Relaxed point defects in Ba9La2S12 (C2/m)

Each is one defect in a periodic cell, named by the atoms that it adds and removes. Nearby atoms may have rearranged, and its site needn't be the most stable one. Unless it was free, the lattice is the bulk crystal's, which may come from another functional.

One interstitial Ag atom (AgBa27La6S36), relaxed in r2SCAN+rVV10 with the lattice free:
70
Lattice="11.5167 6.6512 0.0016 11.5374 -6.6871 0.0112 10.2592 -13.3439 -14.4585" pbc="T T T"
Ba 17.958 -17.778 -14.446
Ba 25.632 -17.784 -14.444
Ba 17.95 -13.356 -14.442
Ba 25.614 -8.968 -14.447
S 20.525 -17.802 -12.555
S 16.669 -15.585 -12.551
S 12.825 -13.357 -12.637
S 28.189 -13.384 -12.644
S 20.509 -13.349 -12.619
S 24.335 -11.158 -12.552
S 20.497 -8.92 -12.556
S 24.342 -15.594 -12.545
S 16.662 -11.137 -12.544
Ba 19.145 -6.676 -10.764
Ba 19.27 -15.515 -10.713
Ba 15.294 -13.367 -10.721
Ba 22.983 -13.368 -10.721
Ba 11.586 -11.216 -10.717
Ba 19.262 -11.207 -10.716
Ba 26.951 -11.234 -10.723
Ba 23.108 -8.851 -10.715
Ba 15.397 -8.84 -10.746
S 17.721 -13.365 -8.861
S 10.374 -9.111 -8.851
S 13.885 -6.698 -8.854
S 21.9 -10.953 -8.844
S 14.235 -10.922 -8.825
S 18.028 -9.057 -8.84
S 25.748 -9.144 -8.843
S 21.524 -6.709 -8.842
S 18.04 -4.305 -8.843
La 16.674 -11.213 -7.224
La 20.555 -8.956 -7.225
La 12.797 -8.893 -7.245
La 12.826 -4.478 -7.231
La 20.49 -4.46 -7.248
La 16.651 -2.252 -7.233
Ag 17.224 -7.673 -6.83
S 15.374 -9.002 -5.639
S 11.793 -6.694 -5.596
S 19.305 -6.739 -5.63
S 7.568 -4.251 -5.612
S 15.269 -4.29 -5.619
S 22.935 -4.278 -5.616
S 19.092 -2.475 -5.608
S 11.405 -2.442 -5.611
S 15.604 -0.021 -5.598
Ba 10.301 -0.013 -3.758
Ba 14.054 2.153 -3.772
Ba 14.191 -6.667 -3.701
Ba 10.219 -4.553 -3.737
Ba 17.865 -4.546 -3.714
Ba 14.047 -2.167 -3.748
Ba 21.732 -2.181 -3.738
Ba 18.021 -0.045 -3.727
Ba 6.394 -2.217 -3.628
S 12.818 -4.458 -1.893
S 16.645 -2.252 -1.895
S 8.996 -2.235 -1.891
S 12.787 0.006 -1.873
S 8.955 2.194 -1.923
S 16.634 2.169 -1.89
S 12.812 4.425 -1.921
S 5.123 -0.019 -1.799
S 20.489 -0.037 -1.811
Ba 11.543 -6.69 0.003
Ba 11.539 -2.262 0
Ba 15.351 -0.032 -0.007
Ba 11.52 2.241 -0.013
Ba 7.678 4.39 -0.007

K in place of one Ba atom (Ba26KLa6S36, charge +1), loosely relaxed in r2SCAN+rVV10:
69
Lattice="0 -13.3621 0 11.5734 -6.681 -0.0005 -2.5726 0 14.4422" pbc="T T T"
Ba 11.518 -19.971 0.003
Ba 3.871 -15.558 0
Ba 7.745 -13.288 0.003
Ba 0.004 -8.862 0.031
Ba 11.543 -10.996 0.066
S 2.581 -13.296 1.771
S 6.417 -6.588 1.81
S 10.261 -17.749 1.91
S 6.449 -15.558 1.89
S 10.306 -13.285 1.859
S 6.442 -11.037 1.893
S 2.589 -8.839 1.944
S 10.241 -8.815 1.925
S 2.605 -4.389 1.935
Ba 5.107 -13.3 3.652
Ba 1.304 -11.193 3.711
Ba 5.232 -8.735 3.726
Ba 5.226 -4.464 3.745
Ba 1.301 -2.062 3.688
Ba 9.078 -15.445 3.763
Ba 9.064 -11.138 3.764
Ba 1.226 -6.616 3.797
Ba 8.872 -6.599 3.768
S -0.257 -13.364 5.538
S 4.101 -10.948 5.484
S 7.864 -17.547 5.635
S 4.004 -15.636 5.552
S 7.505 -13.304 5.592
S 0.162 -9.05 5.633
S 7.84 -9.046 5.637
S 0.168 -4.171 5.639
S 3.481 -6.655 5.908
La 2.682 -9.201 7.079
La 2.678 -4.106 7.098
La 6.513 -15.497 7.24
La 6.515 -11.118 7.216
La -1.274 -2.142 7.213
La -1.244 -11.048 7.266
S 1.509 -11.891 7.893
S 8.868 -15.701 8.816
S 5.418 -13.289 8.833
S 8.925 -10.878 8.845
S 4.999 -9.093 8.786
S 9.266 -6.604 8.839
S 4.99 -4.184 8.8
S 1.171 -2.443 8.87
S 1.072 -10.356 9.243
Ba 7.7 -17.805 10.686
Ba 3.829 -15.427 10.689
Ba 7.845 -13.314 10.715
Ba 0.105 -13.205 10.711
Ba 3.84 -11.148 10.736
Ba 7.657 -8.743 10.655
Ba 3.936 -6.642 10.654
Ba -0.163 -4.346 10.846
K -0.322 -8.709 11.053
S 6.439 -15.518 12.545
S 6.438 -11.049 12.531
S 2.606 -8.781 12.511
S 6.337 -6.609 12.529
S 2.554 -4.431 12.455
S -1.298 -2.105 12.539
S 2.581 -13.298 12.632
S -1.36 -11.139 12.625
S -1.346 -6.486 12.735
Ba 5.141 -17.718 14.414
Ba 1.275 -11 14.403
Ba 5.123 -8.858 14.424
Ba 1.275 -6.625 14.43

K in place of one Ba atom (Ba26KLa6S36, charge +3), loosely relaxed in r2SCAN+rVV10:
69
Lattice="0 -13.3621 0 11.5734 -6.681 -0.0005 -2.5726 0 14.4422" pbc="T T T"
Ba 11.514 -19.952 0.021
Ba 3.871 -15.556 0.018
Ba 7.729 -13.276 0.031
Ba 0.021 -8.857 0.022
Ba 11.547 -11.059 0.065
S 2.57 -13.263 1.794
S 6.429 -15.546 1.912
S 10.297 -13.288 1.874
S 6.442 -10.994 1.893
S 6.526 -6.548 1.874
S 2.59 -4.401 1.941
S 10.285 -17.746 1.975
S 2.621 -8.78 1.965
S 10.268 -8.78 1.984
Ba 5.12 -13.257 3.635
Ba 1.363 -11.069 3.648
Ba 1.363 -2.105 3.624
Ba 5.285 -8.686 3.712
Ba 5.182 -4.447 3.745
Ba 9.041 -15.403 3.75
Ba 9.055 -11.119 3.771
Ba 1.192 -6.597 3.809
Ba 8.934 -6.571 3.79
S 4.171 -10.868 5.48
S 7.76 -17.513 5.616
S 3.952 -15.58 5.56
S 7.481 -13.265 5.625
S 0.149 -4.091 5.648
S 0.108 -9.074 5.69
S 7.906 -8.986 5.676
S 3.446 -6.635 5.928
S 0.074 -13.126 5.956
La 2.696 -9.148 7.013
S 1.664 -12.386 7.086
La 2.655 -4.08 7.123
La 6.509 -11.08 7.236
La 10.009 -17.559 7.281
La 6.399 -15.406 7.253
La 10.241 -8.947 7.352
S 1.105 -11.128 8.72
S 8.81 -15.627 8.839
S 4.909 -9.09 8.793
S 9.249 -6.573 8.802
S 4.971 -4.132 8.794
S 5.369 -13.227 8.853
S 8.914 -10.891 8.906
S 1.14 -2.433 8.907
Ba 7.664 -17.779 10.728
Ba 3.817 -15.416 10.738
Ba 7.621 -8.735 10.695
Ba 3.952 -6.6 10.656
Ba 0 -13.342 10.836
Ba 7.83 -13.302 10.773
Ba 3.882 -11.146 10.821
K -0.148 -8.873 10.837
Ba -0.14 -4.397 10.896
S 2.612 -8.783 12.458
S 6.337 -6.589 12.55
S 2.569 -4.42 12.487
S 6.435 -15.498 12.569
S -1.345 -11.13 12.591
S 6.45 -11.037 12.564
S -1.354 -2.172 12.594
S 2.548 -13.285 12.653
S -1.276 -6.6 12.689
Ba 5.156 -17.687 14.436
Ba 1.279 -10.973 14.401
Ba 5.14 -8.839 14.438
Ba 1.317 -6.626 14.427

K in place of one Ba atom (Ba26KLa6S36, charge +2, atomic moments summing to 0.6 μB), loosely relaxed in r2SCAN+rVV10:
69
Lattice="0 -13.3621 0 11.5734 -6.681 -0.0005 -2.5726 0 14.4422" pbc="T T T"
Ba 11.523 -19.961 0.024
Ba 3.871 -15.542 0.013
Ba 7.74 -13.277 0.02
Ba 0.024 -8.863 0.024
Ba 7.721 -8.849 0.003
Ba 11.561 -11.031 0.063
S 2.573 -13.262 1.792
S 10.277 -17.746 1.947
S 6.432 -15.544 1.895
S 10.305 -13.283 1.857
S 6.445 -11.013 1.9
S 6.484 -6.576 1.857
S 2.61 -4.388 1.931
S 2.613 -8.806 1.96
S 10.269 -8.8 1.968
Ba 5.109 -13.274 3.645
Ba 1.356 -2.083 3.646
Ba 9.047 -15.414 3.742
Ba 1.333 -11.107 3.695
Ba 5.259 -8.716 3.733
Ba 5.214 -4.452 3.742
Ba 9.061 -11.135 3.767
Ba 1.21 -6.595 3.794
Ba 8.916 -6.583 3.788
S 4.115 -10.919 5.503
S 7.809 -17.519 5.622
S 3.985 -15.614 5.554
S 7.483 -13.277 5.612
S 0.1 -8.997 5.643
S 0.164 -4.115 5.642
S -0.116 -13.261 5.679
S 7.883 -9.02 5.663
S 3.453 -6.648 5.925
La 2.655 -9.19 7.047
La 2.676 -4.094 7.118
S 1.276 -12.23 7.192
La 6.501 -11.095 7.236
La 10.146 -17.598 7.267
La 6.45 -15.442 7.251
La 10.268 -8.906 7.309
S 8.837 -15.659 8.833
S 4.943 -9.086 8.791
S 9.265 -6.585 8.812
S 4.988 -4.15 8.809
S 5.396 -13.254 8.859
S 8.916 -10.88 8.89
S 1.159 -2.449 8.903
S 1.147 -10.805 8.981
Ba 7.693 -17.79 10.723
Ba 3.832 -15.418 10.731
Ba 7.641 -8.73 10.69
Ba 3.961 -6.614 10.67
Ba 0.062 -13.278 10.766
Ba 7.844 -13.314 10.762
Ba 3.88 -11.142 10.803
K -0.179 -8.832 10.901
Ba -0.147 -4.371 10.895
S 2.63 -8.785 12.493
S 2.568 -4.417 12.487
S 6.44 -15.51 12.571
S -1.343 -11.143 12.615
S 6.466 -11.041 12.562
S 6.346 -6.594 12.554
S -1.323 -2.131 12.572
S 2.569 -13.288 12.652
S -1.288 -6.568 12.708
Ba 5.154 -17.702 14.439
Ba 1.282 -10.985 14.409
Ba 1.313 -6.629 14.434

K in place of one Ba atom (Ba26KLa6S36, charge -1), relaxed in r2SCAN+rVV10:
69
Lattice="0 -13.3621 0 11.5734 -6.681 -0.0005 -2.5726 0 14.4422" pbc="T T T"
Ba 7.731 -8.948 -0.001
Ba 0.002 -0.014 0.002
S 2.583 -13.357 1.814
S 10.289 -13.366 1.813
S 6.441 -6.678 1.812
S 10.287 -17.816 1.905
S 6.433 -15.582 1.888
S 6.43 -11.14 1.901
S 2.575 -8.907 1.905
S 10.292 -8.913 1.93
S 2.578 -4.453 1.899
Ba 9.051 -15.507 3.747
Ba 5.054 -13.353 3.737
Ba 1.197 -6.675 3.74
Ba 5.195 -4.535 3.741
Ba 1.333 -11.214 3.761
Ba 9.05 -11.223 3.762
Ba 5.191 -8.819 3.756
Ba 8.906 -6.672 3.763
Ba 1.341 -2.137 3.755
S 7.833 -17.612 5.594
S 3.979 -15.78 5.589
S -0.234 -13.357 5.615
S 7.476 -13.358 5.607
S 3.973 -10.924 5.606
S 0.109 -9.092 5.595
S 7.831 -9.109 5.611
S 3.632 -6.678 5.587
S 0.117 -4.241 5.607
La 6.433 -15.598 7.226
La 6.416 -11.136 7.221
La 2.589 -4.451 7.22
La -1.281 -2.218 7.226
La -1.267 -11.094 7.258
La 2.532 -8.898 7.25
S 8.834 -15.797 8.781
S 5.387 -13.351 8.838
S 1.174 -10.932 8.806
S 8.884 -10.934 8.817
S 5.025 -9.105 8.822
S 9.234 -6.675 8.825
S 1.56 -6.633 8.777
S 5.031 -4.252 8.834
S 1.158 -2.43 8.836
Ba 7.699 -17.882 10.69
Ba 3.81 -15.499 10.667
Ba 7.867 -13.398 10.667
Ba 0.089 -13.319 10.691
Ba 3.779 -11.191 10.686
K -0.041 -8.825 10.706
Ba 7.674 -8.831 10.682
Ba 3.931 -6.698 10.696
Ba -0.044 -4.602 10.66
S 6.428 -15.585 12.53
S 6.441 -11.148 12.517
S 2.578 -4.449 12.528
S -1.275 -2.236 12.518
S 2.571 -13.365 12.621
S -1.323 -11.203 12.587
S 2.65 -8.904 12.584
S 6.431 -6.678 12.613
S -1.3 -6.654 12.657
Ba 5.15 -17.784 14.431
Ba 5.152 -13.355 14.425
Ba 1.276 -11.081 14.402
Ba -2.548 -8.945 14.404
Ba 1.288 -6.702 14.401
Ba -2.564 -4.426 14.426
Ba 1.281 -2.263 14.428

K in place of one Ba atom (Ba26KLa6S36, atomic moments summing to 0.2 μB), loosely relaxed in r2SCAN+rVV10:
69
Lattice="0 -13.3621 0 11.5734 -6.681 -0.0005 -2.5726 0 14.4422" pbc="T T T"
Ba 3.866 -15.559 -0.002
Ba 7.734 -13.287 0
Ba 11.549 -10.988 0.044
Ba 0.004 -8.861 0.016
S 2.576 -13.297 1.794
S 10.296 -13.283 1.845
S 6.423 -6.589 1.801
S 10.277 -17.747 1.91
S 6.446 -15.54 1.894
S 6.437 -11.059 1.894
S 2.58 -8.84 1.928
S 10.256 -8.818 1.928
S 2.594 -4.387 1.924
Ba 5.077 -13.304 3.704
Ba 1.318 -11.178 3.741
Ba 5.225 -8.728 3.73
Ba 1.318 -2.077 3.722
Ba 9.066 -15.445 3.761
Ba 9.056 -11.138 3.763
Ba 1.218 -6.614 3.774
Ba 8.874 -6.599 3.759
Ba 5.214 -4.476 3.761
S -0.263 -13.361 5.534
S 4.083 -10.886 5.518
S 7.875 -17.552 5.629
S 3.975 -15.712 5.602
S 7.498 -13.301 5.596
S 0.148 -9.031 5.623
S 7.845 -9.041 5.631
S 0.152 -4.19 5.634
S 3.583 -6.654 5.722
La 2.638 -9.057 7.142
La 6.485 -15.52 7.241
La 6.487 -11.099 7.219
La 2.627 -4.271 7.187
La -1.263 -2.15 7.217
La -1.229 -11.037 7.272
S 1.531 -11.873 7.887
S 8.855 -15.71 8.816
S 5.418 -13.291 8.84
S 8.912 -10.867 8.843
S 5.021 -9.089 8.802
S 9.267 -6.601 8.835
S 5.022 -4.179 8.823
S 1.174 -2.403 8.854
S 1.067 -10.341 9.235
Ba 3.852 -6.648 10.624
Ba 7.692 -17.813 10.691
Ba 3.82 -15.431 10.683
Ba 7.853 -13.311 10.708
Ba 0.11 -13.211 10.698
Ba 3.829 -11.138 10.728
Ba 7.662 -8.74 10.667
Ba -0.087 -4.435 10.762
K -0.279 -8.651 11.019
S 6.434 -15.512 12.543
S 6.433 -11.054 12.528
S 6.346 -6.61 12.544
S 2.569 -4.401 12.506
S -1.272 -2.131 12.513
S 2.577 -13.294 12.629
S -1.347 -11.127 12.618
S 2.614 -8.808 12.559
S -1.351 -6.482 12.744
Ba 8.96 -19.979 14.435
Ba 5.143 -17.719 14.416
Ba 1.274 -11.005 14.412
Ba 5.131 -8.859 14.428
Ba 1.277 -6.621 14.424
